Relaxed structures from a DFT study of an O vacancy near the interface of amorphous Al2O3 on bixbyite In2O3(001)

They can include metastable forms and reference structures, such as a clean host or a free molecule. Learned potentials proposed many of the starting structures, and made any amorphous part.

A reaction's end (Al44H2In48O137, charge +2), relaxed in r2SCAN:
231
Lattice="10.1571 0 0 0 10.1571 0 0 0 26.5713" pbc="T T T"
O 6.508 4.061 0.109
O 2.008 4.523 0.3
O 3.91 9.502 0.345
In 2.713 7.805 0.956
In 7.905 2.727 1.108
In 0.116 4.982 1.097
In 7.632 7.785 1.141
In 0.241 9.867 1.061
In 5.324 0.602 1.239
In 2.731 2.789 1.256
In 5.387 5.458 1.274
O 9.341 1.273 2.086
O 1.23 6.465 2.134
O 6.335 9.124 2.127
O 4.23 4.056 2.228
O 4.036 6.817 2.336
O 1.744 9.198 2.405
O 3.693 1.353 2.546
O 8.759 4.162 2.477
O 6.825 6.373 2.527
O 9.1 8.692 2.463
O 6.531 1.772 2.618
O 1.391 3.657 2.688
In 7.847 0.15 3.31
In 2.681 5.271 3.305
In 0.499 7.786 3.636
In 9.99 2.699 3.675
In 5.537 7.792 3.659
In 4.941 2.698 3.757
In 2.679 0.177 3.984
In 7.809 5.251 4.054
O 1.36 1.721 4.824
O 6.456 3.708 4.824
O 9.122 6.837 4.795
O 4.019 8.75 4.755
O 6.806 9.225 4.849
O 8.752 1.294 4.864
O 3.671 4.163 4.901
O 1.745 6.376 4.874
O 6.33 6.467 5.234
O 1.261 9.13 5.202
O 4.111 1.363 5.276
O 9.217 4.054 5.258
In 0.161 0.514 6.2
In 2.691 2.73 6.202
In 7.782 2.72 6.211
In 5.226 4.927 6.22
In 0.169 5.612 6.198
In 2.68 7.8 6.194
In 7.766 7.807 6.188
In 5.239 9.99 6.188
O 6.337 1.389 7.185
O 1.27 4.073 7.193
O 4.104 6.461 7.191
O 9.192 9.145 7.171
O 8.738 6.386 7.543
O 3.647 9.228 7.537
O 1.717 1.308 7.572
O 9.109 1.749 7.632
O 6.794 4.143 7.556
O 1.348 6.842 7.643
O 6.42 8.776 7.618
O 4.019 3.688 7.669
In 7.753 0.196 8.37
In 2.683 5.264 8.403
In 0.489 2.729 8.719
In 5.562 2.727 8.748
In 4.864 7.817 8.714
In 9.954 7.807 8.727
In 2.678 0.185 9.073
In 7.763 5.276 9.06
O 6.403 6.854 9.825
O 4.008 1.753 9.924
O 9.106 3.687 9.851
O 1.325 8.785 9.88
O 8.717 9.259 9.921
O 6.784 1.293 9.956
O 1.706 4.153 9.969
O 3.629 6.395 9.957
O 1.23 1.387 10.334
O 6.354 4.096 10.301
O 9.177 6.471 10.323
O 4.096 9.163 10.315
In 7.762 2.743 11.241
In 0.131 4.9 11.25
In 5.225 5.631 11.242
In 7.715 7.85 11.21
In 5.19 0.55 11.287
In 2.637 2.701 11.294
In 2.679 7.832 11.26
In 0.117 10.023 11.262
O 4.112 4.039 12.153
O 1.231 6.435 12.294
O 6.279 9.19 12.291
O 9.179 1.418 12.376
O 8.722 4.152 12.603
O 6.762 6.482 12.579
O 9.083 8.798 12.612
O 6.409 1.876 12.667
O 4.016 6.896 12.693
O 1.66 9.187 12.655
O 3.555 1.268 12.803
O 1.328 3.656 12.757
In 2.727 5.272 13.334
In 7.726 0.176 13.375
In 0.408 7.752 13.73
In 4.791 2.662 13.78
In 9.959 2.74 13.917
In 5.505 7.821 13.889
In 7.893 5.433 14.004
In 2.513 0.053 14.259
O 3.81 4.198 14.808
O 8.894 7.049 14.794
O 4.158 9.082 14.98
O 6.997 9.098 15.029
O 1.01 1.373 15.079
O 6.114 5.949 15.13
O 2.05 6.241 15.178
O 8.677 0.895 15.262
O 5.727 1.37 15.258
O 9.098 4.134 15.287
H 7.15 3.564 15.536
O 1.079 8.833 15.478
H 6.487 3.173 15.559
Al 8.028 8.025 15.971
Al 10.141 0.098 16.109
Al 4.658 0.178 16.119
Al 7.147 0.753 16.16
Al 2.916 4.863 16.196
O 3.252 1.151 16.317
O 1.448 3.819 16.308
Al 5.919 4.876 16.454
Al 1.545 7.263 16.616
Al 1.81 2.062 16.738
Al 10.048 4.705 16.664
O 9.083 9.031 16.991
O 10.143 6.429 17.123
O 4.554 4.086 17.182
O 7.04 7.461 17.312
O 5.958 10.02 17.301
O 7.403 4.823 17.41
O 2.75 6.066 17.53
O 0.61 0.982 17.56
O 7.356 1.887 17.568
O 1.394 8.344 18.101
O 9.64 3.811 18.213
O 2.334 2.803 18.422
Al 7.91 3.346 18.373
Al 9.802 8.127 18.437
Al 7.587 6.241 18.463
Al 5.902 8.234 18.546
O 4.214 8.472 18.512
Al 4.07 3.145 18.619
Al 6.49 0.813 18.805
Al 0.741 0.63 19.321
O 4.91 1.704 19.311
Al 0.907 3.52 19.291
Al 2.834 5.803 19.253
Al 2.708 8.679 19.262
O 6.139 6.565 19.383
O 8.876 6.925 19.48
O 6.802 9.368 19.567
O 6.849 3.855 19.682
O 4.02 4.518 19.749
O 9.696 9.493 19.659
O 2.416 0.198 19.804
O 1.431 5.008 20.002
O 7.683 1.408 20.086
O 0.256 2.134 20.172
O 2.486 7.225 20.291
Al 5.989 5.378 20.708
Al 8.203 9.823 20.71
Al 3.948 0.964 20.802
Al 6.561 2.567 20.983
Al 8.613 6.805 21.317
O 4.542 6.134 21.539
Al 9.321 2.236 21.632
O 3.181 2.475 21.555
Al 3.865 4.253 21.585
O 5.578 1.215 21.726
O 7.424 5.626 21.721
Al 1.682 6.201 21.663
O 5.566 3.894 21.809
O 7.862 8.366 21.815
O 3.802 9.474 21.778
O 9.193 0.507 22.043
O 7.832 2.938 22.138
O 10.1 6.184 22.051
Al 4.061 7.678 22.23
O 0.185 3.396 22.5
O 2.427 4.702 22.479
Al 1.858 2.85 22.79
O 1.53 0.969 22.923
O 2.428 7.383 22.852
Al 7.025 4.218 23.143
Al 2.976 10.138 23.204
Al 0.054 0.074 23.424
Al 10.024 4.96 23.426
Al 6.96 8.324 23.405
Al 5.763 1.192 23.487
O 5.241 7.804 23.579
O 0.146 8.57 23.958
O 6.951 10.055 23.992
O 4.141 0.931 24.116
O 6.21 2.74 24.167
O 8.501 4.679 24.198
O 6.192 5.418 24.159
O 7.993 7.39 24.451
O 1.708 3.207 24.565
O 0.934 5.881 24.56
Al 1.794 7.718 24.558
O 2.521 9.369 24.667
O 9.547 1.09 24.777
Al 4.886 6.385 24.887
O 4.139 4.596 25.203
Al 2.374 4.914 25.219
Al 7.535 5.809 25.288
Al 7.976 0.398 25.382
Al 9.484 7.803 25.413
O 3.177 6.818 25.467
Al 0.523 2.299 25.565
Al 5.297 3.293 25.57
Al 3.265 0.5 25.749
O 6.062 6.746 26.296
O 0.917 8.091 26.327
O 8.652 9.185 26.309
O 4.255 2.039 26.427
O 1.636 1.209 26.516
O 6.982 1.212 26.516
O 9.637 3.262 26.553
O 8.836 6.366 26.556

A reaction's end (Al44H2In48O137, charge +2), relaxed in r2SCAN:
231
Lattice="10.1571 0 0 0 10.1571 0 0 0 26.5713" pbc="T T T"
O 6.53 4.053 0.096
O 1.976 4.517 0.248
O 3.899 9.482 0.321
In 2.701 7.78 0.943
In 7.892 2.7 1.112
In 0.107 4.962 1.08
In 7.622 7.76 1.138
In 0.233 9.841 1.058
In 5.308 0.575 1.233
In 2.728 2.793 1.218
In 5.37 5.433 1.255
O 9.33 1.245 2.082
O 1.223 6.443 2.129
O 6.324 9.1 2.126
O 4.223 4.033 2.221
O 4.024 6.794 2.325
O 1.738 9.171 2.4
O 3.678 1.338 2.53
O 8.757 4.135 2.48
O 6.811 6.342 2.522
O 9.093 8.664 2.459
O 6.52 1.744 2.612
O 1.389 3.635 2.668
In 7.838 0.12 3.309
In 2.673 5.246 3.301
In 0.492 7.757 3.636
In 9.992 2.672 3.666
In 5.531 7.758 3.655
In 4.929 2.67 3.751
In 2.678 0.151 3.974
In 7.802 5.218 4.051
O 1.358 1.697 4.826
O 6.45 3.672 4.828
O 9.119 6.802 4.795
O 4.014 8.714 4.756
O 6.804 9.185 4.849
O 8.755 1.26 4.858
O 3.663 4.133 4.902
O 1.74 6.343 4.879
O 6.321 6.43 5.235
O 1.263 9.101 5.2
O 4.106 1.327 5.271
O 9.217 4.019 5.259
In 0.162 0.482 6.197
In 2.69 2.696 6.207
In 7.785 2.68 6.208
In 5.223 4.889 6.223
In 0.167 5.573 6.206
In 2.677 7.765 6.2
In 7.762 7.765 6.189
In 5.236 9.95 6.189
O 6.344 1.344 7.169
O 1.27 4.035 7.22
O 4.098 6.417 7.209
O 9.198 9.103 7.171
O 8.733 6.344 7.545
O 3.65 9.186 7.545
O 1.722 1.267 7.582
O 9.12 1.711 7.631
O 6.792 4.101 7.566
O 6.42 8.729 7.625
O 4.019 3.647 7.675
O 1.351 6.802 7.655
In 7.771 0.142 8.365
In 2.684 5.223 8.426
In 0.501 2.676 8.74
In 5.57 2.681 8.742
In 4.868 7.761 8.725
In 9.952 7.768 8.733
In 2.675 0.143 9.086
In 7.759 5.226 9.066
O 6.4 6.784 9.837
O 6.813 1.263 9.908
O 4.023 1.718 9.946
O 9.117 3.646 9.856
O 1.328 8.737 9.897
O 8.72 9.199 9.945
O 1.725 4.101 10.012
O 3.631 6.334 10.003
O 6.345 4.023 10.343
O 9.183 6.42 10.306
O 4.084 9.105 10.307
O 1.243 1.338 10.368
In 5.252 0.458 11.213
In 7.809 2.682 11.242
In 7.728 7.751 11.238
In 2.652 2.654 11.336
In 0.136 4.881 11.258
In 5.233 5.574 11.278
In 2.67 7.8 11.294
In 0.125 9.946 11.298
O 6.29 9.088 12.222
O 4.106 4.019 12.329
O 1.22 6.408 12.306
O 9.182 1.329 12.377
O 6.478 1.696 12.582
O 8.786 4.166 12.621
O 6.761 6.36 12.604
O 3.99 6.852 12.745
O 9.094 8.681 12.654
O 1.661 9.143 12.709
O 3.597 1.245 12.796
O 1.363 3.633 12.829
In 7.72 0.04 13.427
In 2.686 5.273 13.36
In 4.947 2.534 13.697
In 0.375 7.673 13.822
In 9.929 2.691 13.875
In 5.495 7.814 13.892
In 7.761 5.297 14.123
In 2.536 0.084 14.278
H 5.946 3.86 14.484
O 7.008 8.882 14.893
O 8.92 6.816 14.991
O 4.23 9.209 14.97
O 1.062 1.47 15.082
O 8.343 3.457 15.149
O 1.813 6.46 15.148
O 8.752 0.818 15.236
O 3.514 4.412 15.224
O 5.998 6.131 15.216
O 5.975 1.447 15.268
O 1.097 8.948 15.481
Al 5.159 4.744 15.68
Al 7.577 1.995 15.782
Al 8.008 8.021 16.014
Al 4.855 0.299 16.078
Al 10.142 0.111 16.165
O 3.384 1.33 16.191
Al 2.274 5.123 16.235
O 0.954 3.968 16.33
Al 1.838 2.146 16.66
Al 1.582 7.534 16.654
O 9.153 8.99 17.014
O 5.25 3.729 17.132
Al 9.812 4.907 17.224
H 6.115 3.256 17.264
O 0.165 6.593 17.353
O 7.032 7.531 17.379
O 0.645 1.097 17.55
O 7.333 2.162 17.522
O 8.051 4.882 17.487
O 2.792 6.149 17.549
O 5.636 9.962 17.568
O 1.474 8.63 18.069
O 2.485 2.999 18.235
Al 4.224 3.22 18.529
Al 7.565 6.258 18.473
Al 9.881 8.108 18.476
Al 5.904 8.337 18.589
Al 6.566 0.888 18.693
Al 8.12 3.34 18.691
O 9.866 3.886 18.703
O 4.165 7.99 18.903
Al 0.82 0.64 19.277
Al 3.35 6.242 19.343
O 5.049 1.86 19.355
Al 2.67 8.746 19.371
Al 1.238 3.513 19.511
O 4.312 4.647 19.518
O 6.237 6.701 19.487
O 8.885 6.96 19.513
O 6.889 9.527 19.611
O 2.563 0.316 19.706
O 6.882 4.072 19.677
O 9.781 9.518 19.679
O 7.824 1.738 19.872
O 2.1 7.33 20.248
O 0.472 2.075 20.256
O 2.006 4.881 20.301
Al 5.937 5.401 20.64
Al 8.3 9.744 20.724
Al 3.994 1.042 20.772
Al 6.486 2.683 20.898
O 4.279 6.282 21.2
Al 8.588 6.758 21.305
O 3.11 2.521 21.424
Al 3.673 4.308 21.381
Al 9.302 2.282 21.551
O 5.612 1.261 21.686
O 5.422 3.982 21.741
Al 1.696 6.203 21.661
O 3.779 9.509 21.737
O 7.308 5.689 21.785
O 7.916 8.349 21.826
O 9.126 0.561 22.017
O 10.091 6.112 22.004
O 7.792 3.01 22.053
Al 4.029 7.734 22.214
O 0.191 3.414 22.458
O 2.533 4.696 22.721
Al 1.861 2.867 22.81
O 2.419 7.403 22.841
O 1.506 0.979 22.896
Al 6.986 4.254 23.108
Al 2.946 -0.001 23.175
Al 0.015 0.098 23.396
Al 10.001 4.954 23.419
Al 6.968 8.289 23.382
Al 5.769 1.199 23.452
O 5.25 7.74 23.493
O 0.125 8.592 23.938
O 6.925 10.029 23.972
O 4.127 0.952 24.059
O 6.199 2.748 24.128
O 8.473 4.666 24.177
O 6.155 5.393 24.182
O 7.981 7.36 24.448
Al 1.779 7.727 24.545
O 1.661 3.164 24.579
O 0.886 5.901 24.554
O 2.524 9.373 24.638
O 9.511 1.081 24.763
Al 4.861 6.355 24.908
Al 2.361 4.887 25.139
O 4.141 4.592 25.311
Al 7.519 5.776 25.296
Al 7.951 0.367 25.374
O 3.163 6.821 25.426
Al 9.476 7.777 25.395
Al 0.49 2.267 25.576
Al 5.311 3.281 25.56
Al 3.259 0.493 25.73
O 6.047 6.745 26.296
O 0.911 8.089 26.306
O 8.637 9.161 26.299
O 4.253 2.014 26.402
O 1.621 1.183 26.511
O 6.957 1.196 26.498
O 9.608 3.236 26.556
O 8.825 6.346 26.553

A reaction's end (Al44H2In48O137, charge +2), relaxed in r2SCAN:
231
Lattice="10.1571 0 0 0 10.1571 0 0 0 26.5713" pbc="T T T"
O 6.514 4.058 0.112
O 2.014 4.521 0.302
O 3.916 9.5 0.347
In 2.719 7.803 0.958
In 7.912 2.725 1.11
In 0.122 4.98 1.099
In 7.638 7.783 1.143
In 0.248 9.865 1.063
In 5.33 0.6 1.241
In 2.737 2.787 1.258
In 5.394 5.456 1.276
O 9.347 1.271 2.088
O 1.236 6.463 2.136
O 6.342 9.122 2.129
O 4.236 4.054 2.23
O 4.042 6.815 2.338
O 1.75 9.196 2.407
O 3.7 1.351 2.549
O 8.765 4.16 2.479
O 6.831 6.371 2.53
O 9.106 8.69 2.465
O 6.537 1.77 2.62
O 1.398 3.655 2.691
In 7.854 0.149 3.312
In 2.688 5.269 3.307
In 0.505 7.784 3.639
In 9.997 2.697 3.677
In 5.544 7.79 3.662
In 4.948 2.696 3.759
In 2.686 0.175 3.986
In 7.816 5.249 4.057
O 1.367 1.72 4.827
O 6.462 3.707 4.827
O 9.129 6.836 4.797
O 4.026 8.748 4.758
O 8.759 1.292 4.867
O 3.678 4.162 4.904
O 1.752 6.374 4.876
O 6.813 9.223 4.851
O 6.337 6.465 5.236
O 1.268 9.129 5.204
O 4.118 1.361 5.279
O 9.224 4.052 5.26
In 0.167 0.512 6.203
In 2.698 2.729 6.204
In 7.789 2.718 6.214
In 5.233 4.925 6.223
In 0.176 5.611 6.201
In 2.687 7.798 6.196
In 7.772 7.805 6.19
In 5.246 9.988 6.19
O 6.343 1.387 7.187
O 1.277 4.072 7.196
O 4.111 6.46 7.193
O 9.199 9.143 7.174
O 8.745 6.385 7.546
O 3.654 9.226 7.54
O 1.724 1.306 7.574
O 9.116 1.747 7.635
O 6.801 4.142 7.559
O 1.355 6.841 7.646
O 6.427 8.774 7.62
O 4.026 3.686 7.671
In 7.76 0.194 8.373
In 2.69 5.263 8.405
In 0.496 2.728 8.722
In 4.871 7.815 8.716
In 9.961 7.806 8.73
In 5.569 2.726 8.751
In 2.685 0.184 9.076
In 7.77 5.275 9.062
O 6.41 6.853 9.828
O 4.015 1.752 9.927
O 9.114 3.686 9.853
O 1.332 8.783 9.882
O 8.724 9.257 9.924
O 6.791 1.292 9.959
O 1.713 4.152 9.971
O 3.636 6.394 9.96
O 1.238 1.385 10.337
O 6.361 4.095 10.303
O 9.184 6.469 10.326
O 4.103 9.162 10.318
In 7.769 2.742 11.244
In 5.233 5.63 11.244
In 7.722 7.848 11.213
In 5.197 0.549 11.29
In 2.644 2.7 11.297
In 0.138 4.899 11.252
In 2.686 7.831 11.262
In 0.124 10.022 11.265
O 4.12 4.037 12.155
O 1.239 6.434 12.296
O 6.286 9.188 12.293
O 9.187 1.417 12.378
O 8.73 4.15 12.606
O 6.769 6.48 12.581
O 9.09 8.797 12.614
O 6.416 1.875 12.67
O 4.023 6.894 12.695
O 1.667 9.185 12.658
O 3.562 1.267 12.806
O 1.336 3.655 12.76
In 2.734 5.271 13.337
In 7.733 0.175 13.377
In 0.415 7.751 13.733
In 4.798 2.661 13.783
In 9.966 2.739 13.92
In 5.512 7.82 13.891
In 7.9 5.431 14.006
In 2.52 0.051 14.261
O 3.819 4.198 14.811
O 8.901 7.048 14.797
O 4.164 9.08 14.983
O 7.004 9.097 15.032
O 1.017 1.371 15.081
O 6.121 5.95 15.132
O 2.057 6.239 15.18
O 8.683 0.894 15.264
O 5.733 1.369 15.262
O 9.104 4.132 15.289
H 7.157 3.563 15.534
O 1.086 8.831 15.48
H 6.495 3.171 15.555
Al 8.035 8.023 15.973
Al 10.148 0.096 16.111
Al 4.664 0.175 16.122
Al 7.154 0.751 16.162
Al 2.923 4.861 16.198
O 3.258 1.149 16.32
O 1.455 3.817 16.309
Al 5.924 4.874 16.455
Al 1.551 7.261 16.618
Al 1.817 2.06 16.74
Al 10.055 4.704 16.666
O 9.09 9.029 16.993
O 10.149 6.427 17.125
O 4.56 4.085 17.184
O 7.046 7.459 17.314
O 5.964 10.017 17.304
O 7.409 4.82 17.41
O 2.756 6.065 17.532
O 0.616 0.98 17.562
O 7.363 1.885 17.57
O 1.4 8.342 18.103
O 9.647 3.809 18.214
O 2.34 2.801 18.424
Al 7.916 3.345 18.374
Al 9.808 8.124 18.438
Al 7.593 6.239 18.465
Al 5.909 8.232 18.547
O 4.22 8.47 18.514
Al 4.076 3.143 18.621
Al 6.496 0.811 18.808
Al 0.747 0.627 19.323
O 4.916 1.702 19.313
Al 0.914 3.518 19.293
Al 2.84 5.801 19.255
Al 2.714 8.677 19.264
O 6.144 6.562 19.384
O 8.882 6.923 19.482
O 6.808 9.366 19.569
O 6.855 3.853 19.683
O 9.702 9.491 19.661
O 2.422 0.196 19.806
O 4.026 4.516 19.751
O 1.438 5.006 20.003
O 7.689 1.405 20.088
O 0.262 2.131 20.173
O 2.492 7.223 20.293
Al 5.995 5.376 20.709
Al 8.209 9.82 20.712
Al 3.954 0.962 20.804
Al 6.567 2.565 20.985
Al 8.619 6.802 21.319
O 4.548 6.132 21.541
Al 9.327 2.234 21.633
O 3.187 2.473 21.556
Al 3.871 4.25 21.586
O 5.584 1.213 21.728
O 7.43 5.623 21.723
Al 1.688 6.199 21.665
O 5.572 3.891 21.81
O 7.868 8.363 21.817
O 3.808 9.472 21.78
O 9.199 0.505 22.045
O 7.838 2.935 22.14
O 10.105 6.182 22.053
Al 4.067 7.676 22.232
O 0.191 3.393 22.501
O 2.433 4.699 22.481
Al 1.864 2.848 22.792
O 1.536 0.967 22.925
O 2.434 7.381 22.854
Al 7.031 4.216 23.145
Al 2.982 10.135 23.206
Al 0.06 0.072 23.426
Al 10.03 4.958 23.427
Al 6.966 8.322 23.407
Al 5.769 1.19 23.489
O 5.247 7.802 23.581
O 0.153 8.568 23.96
O 6.957 10.053 23.994
O 4.147 0.929 24.118
O 6.216 2.738 24.169
O 8.507 4.677 24.199
O 6.198 5.416 24.161
O 7.999 7.388 24.453
O 1.714 3.204 24.567
O 0.94 5.878 24.562
Al 1.8 7.716 24.56
O 2.527 9.367 24.669
O 9.553 1.088 24.779
Al 4.892 6.383 24.888
O 4.145 4.593 25.205
Al 2.38 4.912 25.221
Al 7.542 5.807 25.29
Al 7.982 0.396 25.384
Al 9.49 7.8 25.416
O 3.184 6.816 25.469
Al 0.529 2.296 25.567
Al 5.303 3.29 25.572
Al 3.271 0.497 25.751
O 6.069 6.744 26.298
O 0.923 8.089 26.33
O 8.658 9.183 26.311
O 4.261 2.037 26.429
O 1.643 1.207 26.518
O 6.988 1.21 26.518
O 9.643 3.259 26.555
O 8.842 6.364 26.558

A reaction's end (Al44H2In48O137, charge +2), relaxed in r2SCAN:
231
Lattice="10.1571 0 0 0 10.1571 0 0 0 26.5713" pbc="T T T"
O 1.578 1.088 0.005
O 6.575 4.029 0.117
O 1.976 4.555 0.21
O 3.87 9.419 0.332
In 2.647 7.735 0.934
In 0.1 4.959 1.035
In 7.601 7.72 1.141
In 0.208 9.807 1.083
In 7.882 2.688 1.151
In 2.712 2.812 1.196
In 5.301 5.407 1.168
In 5.263 0.536 1.264
O 9.306 1.227 2.097
O 1.184 6.428 2.132
O 6.31 9.077 2.124
O 4.208 4.017 2.221
O 3.992 6.772 2.295
O 1.715 9.141 2.416
O 3.647 1.332 2.534
O 8.761 4.141 2.483
O 6.756 6.306 2.491
O 9.065 8.639 2.465
O 6.495 1.721 2.629
O 1.376 3.628 2.647
In 7.82 0.11 3.318
In 2.652 5.238 3.291
In 0.476 7.749 3.646
In 5.499 7.737 3.635
In 4.909 2.671 3.749
In 9.982 2.679 3.665
In 2.652 0.152 3.973
In 7.779 5.222 4.031
O 4 8.717 4.743
O 1.342 1.707 4.826
O 6.432 3.679 4.825
O 9.096 6.805 4.801
O 6.78 9.185 4.845
O 8.738 1.267 4.865
O 3.646 4.143 4.899
O 1.728 6.347 4.875
O 6.31 6.44 5.222
O 1.243 9.11 5.209
O 4.086 1.335 5.273
O 9.201 4.031 5.256
In 0.146 0.5 6.202
In 2.678 2.711 6.204
In 7.773 2.698 6.204
In 5.21 4.906 6.213
In 0.15 5.584 6.201
In 2.666 7.779 6.192
In 7.744 7.781 6.185
In 5.225 9.966 6.176
O 6.329 1.367 7.171
O 1.258 4.054 7.211
O 4.097 6.447 7.2
O 9.173 9.127 7.171
O 3.637 9.212 7.536
O 1.705 1.293 7.579
O 9.105 1.74 7.645
O 6.792 4.133 7.563
O 8.724 6.37 7.557
O 1.333 6.822 7.644
O 6.409 8.755 7.622
O 4.014 3.676 7.668
In 7.746 0.178 8.369
In 2.675 5.254 8.405
In 0.492 2.709 8.742
In 5.577 2.724 8.737
In 4.853 7.814 8.722
In 9.937 7.791 8.725
In 2.678 0.182 9.074
In 7.756 5.263 9.074
O 6.803 1.312 9.93
O 4.02 1.765 9.906
O 9.119 3.682 9.889
O 6.394 6.846 9.854
O 1.311 8.769 9.871
O 8.709 9.232 9.93
O 1.711 4.152 9.991
O 3.615 6.401 9.966
O 6.372 4.095 10.337
O 4.077 9.177 10.322
O 1.259 1.379 10.363
O 9.163 6.45 10.351
In 5.21 5.643 11.245
In 7.714 7.822 11.241
In 5.205 0.58 11.266
In 2.693 2.717 11.302
In 7.789 2.735 11.256
In 0.14 4.894 11.277
In 2.657 7.836 11.257
In 0.112 9.993 11.253
O 4.116 4.099 12.172
O 6.288 9.19 12.197
O 9.188 1.375 12.341
O 1.215 6.431 12.325
O 6.443 1.83 12.627
O 9.075 8.766 12.647
O 8.845 4.13 12.729
O 6.687 6.469 12.667
O 3.965 6.941 12.726
O 1.654 9.191 12.655
O 3.667 1.388 12.83
O 1.387 3.634 12.783
In 7.687 0.163 13.393
In 2.697 5.293 13.382
In 10.076 2.608 13.847
In 4.966 2.838 13.808
In 0.363 7.713 13.762
In 5.449 7.934 13.815
In 7.715 5.297 14.055
In 2.61 0.088 14.166
H 6.547 3.999 14.39
O 3.871 4.356 14.824
O 8.796 6.895 14.848
O 6.938 8.995 14.862
O 4.309 9.378 14.895
O 8.832 0.889 15.148
O 1.193 1.336 15.102
H 5.051 5.486 15.109
O 6.111 1.676 15.306
O 2.013 6.215 15.252
O 1.066 8.779 15.456
O 8.99 3.483 15.603
O 5.644 6.154 15.556
Al 7.746 2.075 15.891
Al 8.007 8.142 15.882
Al 4.993 0.432 16.02
Al 0.092 0.097 16.072
O 1.564 3.774 16.319
Al 3.025 4.914 16.312
O 3.556 1.391 16.381
Al 10.112 4.371 16.716
Al 1.501 7.179 16.689
Al 1.995 2.053 16.77
O 9.103 9.083 16.94
O 10.069 6.148 17.048
O 4.609 4.195 17.238
Al 5.896 5.463 17.223
O 7.223 7.378 17.273
O 5.818 9.9 17.397
O 0.686 1.035 17.543
O 7.584 4.845 17.464
O 7.515 1.996 17.618
O 2.802 6.151 17.633
Al 8.503 6.279 17.932
O 1.284 8.426 18.013
Al 5.921 8.299 18.383
O 2.357 2.851 18.529
O 9.754 3.928 18.458
Al 9.754 8.589 18.522
Al 4.128 3.195 18.627
Al 7.978 3.421 18.553
Al 6.534 0.792 18.693
O 5.615 6.334 18.761
O 4.16 8.273 18.763
Al 2.567 8.768 19.209
Al 0.802 0.893 19.346
O 4.936 1.709 19.317
Al 3.739 6.442 19.274
O 9.014 7.172 19.369
O 6.912 9.315 19.49
Al 1.103 3.668 19.555
O 6.68 3.817 19.619
O 2.425 0.28 19.732
O 9.728 9.806 19.742
O 4.119 4.539 19.787
O 7.598 1.438 20.06
O 2.234 7.311 20.123
O 0.269 2.278 20.291
Al 5.854 5.298 20.466
O 1.79 4.792 20.685
Al 3.936 0.978 20.771
Al 8.155 9.966 20.754
Al 6.463 2.585 20.952
O 4.531 6.533 21.028
Al 8.542 6.938 21.165
O 7.291 5.821 21.289
O 3.077 2.403 21.519
Al 3.64 4.147 21.543
Al 1.549 6.39 21.457
O 5.543 1.234 21.753
Al 9.35 2.355 21.763
O 5.459 3.989 21.804
O 7.871 8.477 21.807
O 3.727 9.523 21.755
O 9.99 6.248 21.941
O 7.796 3.076 22.035
O 9.097 0.632 22.12
Al 4.046 7.762 22.172
O 0.25 3.455 22.65
O 2.416 7.305 22.738
O 1.455 0.954 22.947
Al 1.92 2.809 22.987
O 2.865 4.434 23.106
Al 6.861 4.156 23.155
Al 2.91 10.154 23.19
Al 10.139 0.071 23.444
Al 9.932 5.05 23.37
Al 6.931 8.332 23.37
Al 5.691 1.169 23.51
O 5.217 7.796 23.503
O 0.12 8.552 23.921
O 6.881 10.042 24.011
O 4.062 0.938 24.118
O 8.395 4.71 24.093
O 6.111 5.447 24.081
O 6.153 2.726 24.168
O 7.967 7.388 24.399
O 0.898 5.862 24.476
Al 1.764 7.642 24.485
O 2.512 9.295 24.615
O 1.73 3.002 24.744
O 9.48 1.038 24.823
Al 4.855 6.381 24.891
Al 2.448 4.799 25.055
Al 7.482 5.818 25.237
O 3.151 6.762 25.333
Al 7.908 0.354 25.416
Al 9.455 7.78 25.391
Al 0.465 2.198 25.646
O 4.25 4.605 25.562
Al 5.334 3.204 25.673
Al 3.203 0.426 25.758
O 6.065 6.75 26.253
O 0.891 8.044 26.292
O 8.605 9.139 26.314
O 4.225 1.957 26.443
O 6.903 1.205 26.512
O 8.807 6.337 26.501
O 9.585 3.213 26.568
